Relaxed structures: I4/mmm SrO2(001) on R-3c LaAlO3(01-12)

5 cells of SrO2(001) on 2 of LaAlO3(01-12), with [2-10] along [2-201]; the film is strained by −4.2% and −4.4% in the plane and +2.9% along its normal. The learned potential PET-MAD placed the film on the substrate, for up to three pairs of terminations. DFT then relaxed up to 6 Å on each side of the interface, with the rest of the substrate held and the rest of the film rigid, and the same atoms of each slab alone.

The interface (20 Al, 20 La, 120 O and 30 Sr atoms), relaxed in r2SCAN+rVV10:
190
Lattice="5.3394 5.3496 0 -5.3394 5.3496 0 0 0 53.76" pbc="T T F"
O -0.032 0.325 6.918
O -0.032 5.674 6.918
La -0.033 2.429 7.19
La -0.033 7.779 7.19
O -1.373 3.921 8.701
O 1.272 3.896 8.711
Al -0.04 5.266 8.71
O 1.272 9.245 8.711
O -1.373 9.271 8.701
Al -0.04 10.616 8.71
O -1.364 1.41 8.954
O 1.316 1.389 8.951
Al -2.706 2.71 9.035
Al 2.634 2.71 9.035
O 1.316 6.739 8.951
O -1.364 6.76 8.954
O -0.031 5.194 10.682
La -2.716 5.379 10.65
La 2.624 5.379 10.65
O -0.031 10.543 10.682
La -0.044 2.684 10.775
O -2.698 2.849 10.803
O 2.642 2.849 10.803
La -0.044 8.033 10.775
O 1.229 1.413 12.523
O -1.441 6.612 12.523
O 3.899 6.612 12.523
O 1.229 6.762 12.523
Al 2.639 2.675 12.63
Al -0.031 5.35 12.63
Al 5.309 5.35 12.63
Al 2.639 8.024 12.63
O -1.29 3.937 12.736
O -3.96 4.087 12.736
O 1.38 4.087 12.736
O -1.29 9.287 12.736
O -0.025 0.15 14.519
La -0.025 2.675 14.519
La -2.695 5.35 14.519
La 2.644 5.35 14.519
O -0.025 5.5 14.519
O -2.695 7.874 14.519
O 2.644 7.874 14.519
La -0.025 8.024 14.519
O 1.239 3.937 16.302
O -1.431 4.087 16.302
O 3.909 4.087 16.302
O 1.239 9.287 16.302
Al 2.649 2.675 16.409
Al -0.02 5.35 16.409
Al 5.319 5.35 16.409
Al 2.649 8.024 16.409
O -1.28 1.413 16.515
O -3.949 6.612 16.515
O 1.39 6.612 16.515
O -1.28 6.762 16.515
La -0.015 2.675 18.298
O -2.685 2.825 18.298
O 2.654 2.825 18.298
O -0.015 5.199 18.298
La -2.685 5.35 18.298
La 2.654 5.35 18.298
La -0.015 8.024 18.298
O -0.015 10.549 18.298
O 1.249 1.413 20.081
O -1.42 6.612 20.081
O 3.919 6.612 20.081
O 1.249 6.762 20.081
Al -2.675 2.679 20.162
Al 2.654 2.672 20.169
Al -0.011 5.348 20.197
Al 5.33 5.357 20.205
O -1.27 3.946 20.275
O -3.945 4.094 20.311
O 1.402 4.094 20.302
O -1.276 9.297 20.315
La 0.004 2.676 22.046
O -2.729 7.837 22.022
O 2.701 7.897 22.01
La 0.003 8.025 22.039
O -0.02 5.469 22.118
O 0.01 0.172 22.159
La -2.677 5.331 22.173
La 2.678 5.339 22.171
Al -2.646 2.664 23.78
Al -2.68 7.994 23.794
O -1.361 9.3 23.818
O -1.338 3.983 23.916
O 1.326 3.95 23.895
O 1.346 9.301 23.907
O -1.313 6.787 24.042
O 1.361 6.759 23.982
O -1.316 1.461 24.144
Al 0.005 5.402 24.057
Al -0.034 0.036 24.167
O 1.325 1.435 24.227
La 0.068 8.044 25.584
La 0.012 2.905 25.662
O 0.073 5.266 25.89
O -0.202 10.299 25.941
O 1.267 3.297 27.784
Sr 3.535 4.828 27.807
O 2.498 7.12 27.753
O -0.689 7.906 27.905
O -1.831 4.588 28.252
Sr 0.352 5.652 28.283
O 0.343 0.428 28.435
Sr -2.786 6.821 28.995
O 1.511 3.689 29.211
O 2.425 6.715 29.215
Sr 1.404 9.02 29.158
Sr -0.741 2.503 29.272
O -0.852 8.219 29.357
O -1.63 4.759 29.736
O 0.522 0.527 29.916
O -0.708 2.584 31.681
O 3.573 4.707 31.658
O 0.402 5.792 31.655
O -2.818 6.883 31.663
O 1.481 8.929 31.668
Sr 0.376 0.413 32.372
Sr 1.462 3.657 32.434
Sr -1.743 4.736 32.387
Sr -0.689 7.925 32.409
Sr 2.517 6.816 32.498
O -0.68 2.569 33.163
O 3.591 4.709 33.163
O 0.388 5.779 33.163
O -2.816 6.849 33.163
O 1.455 8.989 33.163
O 0.386 0.429 35.07
O 1.454 3.639 35.07
O -1.75 4.709 35.07
O 2.521 6.849 35.07
O -0.682 7.918 35.07
Sr -0.681 2.57 35.824
Sr 3.59 4.71 35.824
Sr 0.386 5.78 35.824
Sr -2.817 6.85 35.824
Sr 1.454 8.99 35.824
O 0.388 0.43 36.578
O 1.455 3.639 36.578
O -1.748 4.709 36.578
O 2.523 6.849 36.578
O -0.68 7.919 36.578
O -0.682 2.569 38.485
O 3.589 4.709 38.485
O 0.386 5.779 38.485
O -2.818 6.849 38.485
O 1.453 8.988 38.485
Sr 0.386 0.43 39.239
Sr 1.454 3.64 39.239
Sr -1.749 4.71 39.239
Sr 2.522 6.85 39.239
Sr -0.681 7.92 39.239
O -0.68 2.569 39.993
O 3.591 4.709 39.993
O 0.388 5.779 39.993
O -2.816 6.849 39.993
O 1.455 8.989 39.993
O 0.386 0.429 41.9
O 1.454 3.639 41.9
O -1.75 4.709 41.9
O 2.521 6.849 41.9
O -0.682 7.918 41.9
Sr -0.687 2.57 42.644
Sr 3.585 4.71 42.644
Sr 0.381 5.78 42.644
Sr -2.822 6.85 42.644
Sr 1.449 8.99 42.644
O 0.384 0.431 43.399
O 1.452 3.641 43.399
O -1.752 4.711 43.399
O 2.519 6.851 43.399
O -0.684 7.921 43.399
O -0.679 2.563 45.323
O 3.592 4.703 45.323
O 0.389 5.773 45.323
O -2.815 6.843 45.323
O 1.457 8.983 45.323
Sr 0.388 0.423 46.041
Sr 1.456 3.633 46.041
Sr -1.748 4.703 46.041
Sr 2.524 6.843 46.041
Sr -0.68 7.912 46.041
O -0.678 2.562 46.837
O 3.593 4.702 46.837
O 0.389 5.772 46.837
O -2.814 6.842 46.837
O 1.457 8.982 46.837

The strained slab of I4/mmm SrO2(001) alone (60 O and 30 Sr atoms), relaxed in r2SCAN+rVV10:
90
Lattice="5.3394 5.3496 0 -5.3394 5.3496 0 0 0 32" pbc="T T F"
O 0.404 0.423 6.717
O 1.472 3.632 6.717
O -1.732 4.702 6.717
O 2.54 6.842 6.717
O -0.664 7.912 6.717
Sr -0.664 2.562 7.516
Sr 3.607 4.702 7.514
Sr 0.404 5.772 7.515
Sr -2.8 6.842 7.514
Sr 1.472 8.982 7.516
O 0.404 0.422 8.225
O 1.472 3.632 8.225
O -1.732 4.702 8.225
O 2.539 6.842 8.225
O -0.664 7.912 8.225
O -0.664 2.566 10.137
O 3.607 4.706 10.138
O 0.403 5.776 10.137
O -2.8 6.846 10.138
O 1.471 8.986 10.137
Sr 0.404 0.426 10.88
Sr 1.471 3.636 10.88
Sr -1.732 4.706 10.881
Sr 2.539 6.845 10.88
Sr -0.664 7.915 10.88
O -0.664 2.565 11.632
O 3.608 4.705 11.632
O 0.404 5.775 11.632
O -2.8 6.845 11.632
O 1.472 8.985 11.632
O 0.402 0.425 13.539
O 1.47 3.635 13.539
O -1.734 4.705 13.539
O 2.538 6.845 13.539
O -0.666 7.914 13.539
Sr -0.665 2.566 14.293
Sr 3.606 4.706 14.293
Sr 0.403 5.776 14.293
Sr -2.801 6.846 14.293
Sr 1.471 8.986 14.293
O 0.404 0.426 15.047
O 1.472 3.635 15.047
O -1.732 4.705 15.047
O 2.54 6.845 15.047
O -0.664 7.915 15.047
O -0.666 2.565 16.954
O 3.606 4.705 16.954
O 0.402 5.775 16.954
O -2.802 6.845 16.954
O 1.47 8.985 16.954
Sr 0.403 0.426 17.708
Sr 1.471 3.636 17.708
Sr -1.733 4.706 17.708
Sr 2.538 6.846 17.708
Sr -0.665 7.916 17.708
O -0.664 2.565 18.462
O 3.608 4.705 18.462
O 0.404 5.775 18.462
O -2.8 6.845 18.462
O 1.472 8.985 18.462
O 0.402 0.425 20.369
O 1.47 3.635 20.369
O -1.734 4.705 20.369
O 2.538 6.845 20.369
O -0.666 7.914 20.369
Sr -0.67 2.566 21.113
Sr 3.601 4.706 21.113
Sr 0.398 5.776 21.113
Sr -2.806 6.846 21.113
Sr 1.465 8.986 21.113
O 0.4 0.427 21.868
O 1.468 3.637 21.868
O -1.736 4.707 21.868
O 2.536 6.847 21.868
O -0.668 7.917 21.868
O -0.663 2.559 23.793
O 3.609 4.699 23.793
O 0.405 5.769 23.793
O -2.798 6.839 23.793
O 1.473 8.979 23.793
Sr 0.405 0.419 24.51
Sr 1.473 3.629 24.51
Sr -1.731 4.699 24.51
Sr 2.54 6.839 24.51
Sr -0.663 7.908 24.51
O -0.662 2.558 25.306
O 3.609 4.698 25.306
O 0.406 5.768 25.306
O -2.798 6.838 25.306
O 1.474 8.978 25.306
